Relaxed structures: I-42d ZnGeAs2(110) on F-43m AlAs(110)

1 cell of ZnGeAs2(110) on 2 of AlAs(110), with [1-1-1] along [1-1-2]; the film is strained by +1.5% and +0.2% in the plane and −0.6% along its normal. The learned potential PET-MAD placed the film on the substrate, for up to three pairs of terminations. DFT then relaxed up to 6 Å on each side of the interface, with the rest of the substrate held and the rest of the film rigid, and the same atoms of each slab alone.

The interface (18 Al, 42 As, 12 Ge and 12 Zn atoms), relaxed in r2SCAN+rVV10:
84
Lattice="4.0073 5.6672 0 -4.0073 5.6672 0 0 0 53.76" pbc="T T F"
As -2.008 4.08 6.685
As 2 4.08 6.685
Al -0.003 5.238 7.364
Al -0.003 10.905 7.364
Al -2.003 2.849 8.807
Al 2.004 2.849 8.807
As -0.001 1.425 8.92
As -0.001 7.093 8.92
As -2.003 4.222 10.883
As 2.005 4.222 10.883
Al 0.001 5.652 10.923
Al 0.001 11.32 10.923
As 0 1.417 12.906
Al -2.004 2.834 12.906
Al 2.004 2.834 12.906
As 0 7.084 12.906
Al 0 0 14.91
As -2.004 4.25 14.91
As 2.004 4.25 14.91
Al 0 5.667 14.91
As 0 1.417 16.913
Al -2.004 2.834 16.913
Al 2.004 2.834 16.913
As 0 7.084 16.913
As -2.006 4.253 18.901
As 2.002 4.251 18.923
Al -4.006 5.665 18.908
Al -0.005 5.668 18.917
As -0.017 1.419 20.898
Al -2.004 2.853 20.91
As 0.009 7.086 20.924
Al -2.011 8.481 20.915
As -2.022 4.228 22.904
As 2.009 4.276 22.921
Al -0.068 5.649 22.916
Al -3.95 5.686 22.908
As -0.015 1.403 24.903
Ge 1.933 2.817 24.906
Zn -1.944 2.864 24.909
As 0.005 7.13 24.91
Zn -0.006 0.032 26.892
As -2.025 4.271 26.897
As 2.007 4.269 26.872
Ge -0.011 5.659 26.885
As -0.014 1.434 28.882
Ge -2.009 2.846 28.873
Zn 1.988 2.847 28.867
As -0.006 7.104 28.858
As -2.015 4.265 30.855
As 1.989 4.274 30.859
Zn -0.016 5.684 30.855
Ge 3.997 5.677 30.858
As -0.012 1.438 32.843
Ge 1.995 2.844 32.842
As -0.01 7.1 32.847
Zn 1.991 8.515 32.847
As -2.018 4.274 34.835
As 1.992 4.265 34.831
Ge -0.01 5.677 34.834
Zn 3.992 5.684 34.831
As -0.01 1.432 36.822
Zn 1.991 2.848 36.823
As -0.012 7.105 36.818
Ge 1.995 8.511 36.818
As -2.015 4.265 38.807
As 1.989 4.274 38.811
Zn -0.016 5.684 38.807
Ge 3.997 5.677 38.81
As -0.012 1.438 40.794
Ge 1.995 2.844 40.793
As -0.01 7.1 40.798
Zn 1.991 8.515 40.799
Zn -0.001 0.007 42.77
As -2.016 4.246 42.777
As 1.989 4.263 42.802
Ge -0.024 5.676 42.779
As 0.037 1.448 44.777
As -0.029 7.113 44.758
Ge 2.011 8.482 44.789
Zn 2.014 2.932 44.897
Zn 0.064 5.288 46.336
Ge -0.113 10.917 46.292
As -2.065 4.101 46.865
As 2.031 4.109 47.092

The strained slab of I-42d ZnGeAs2(110) alone (24 As, 12 Ge and 12 Zn atoms), relaxed in r2SCAN+rVV10:
48
Lattice="4.0073 5.6672 0 -4.0073 5.6672 0 0 0 35.84" pbc="T T F"
As 0.025 1.279 6.647
As -0.067 6.937 6.898
Zn 2.061 8.096 7.433
Ge -2.128 8.098 7.456
Zn 0.027 0.11 8.855
As -2.032 4.274 8.989
As 2.039 4.3 8.959
Ge -0.006 5.651 8.966
As -0.025 1.437 10.946
Zn 2.004 2.839 10.973
As -0.012 7.083 10.963
Ge 1.973 8.514 10.974
As -2.019 4.269 12.948
Zn -0.019 5.688 12.948
As 1.986 4.277 12.952
Ge 3.993 5.681 12.951
As -0.016 1.441 14.935
Ge 1.991 2.847 14.935
As -0.014 7.103 14.94
Zn 1.988 8.518 14.94
As -2.022 4.277 16.928
As 1.989 4.269 16.924
Ge -0.014 5.681 16.927
Zn 3.988 5.688 16.924
As -0.014 1.436 18.915
Zn 1.988 2.851 18.916
As -0.016 7.109 18.911
Ge 1.991 8.515 18.91
As -2.019 4.269 20.9
As 1.986 4.277 20.904
Zn -0.019 5.688 20.899
Ge 3.993 5.681 20.902
As -0.016 1.441 22.887
Ge 1.991 2.847 22.886
As -0.014 7.103 22.891
Zn 1.988 8.518 22.892
Zn -0.004 0.011 24.863
As -2.02 4.249 24.87
As 1.986 4.266 24.895
Ge -0.028 5.68 24.872
As 0.034 1.451 26.87
As -0.033 7.117 26.851
Ge 2.007 8.485 26.882
Zn 2.01 2.935 26.99
Zn 0.06 5.292 28.429
Ge -0.117 10.92 28.385
As -2.069 4.105 28.958
As 2.027 4.112 29.185
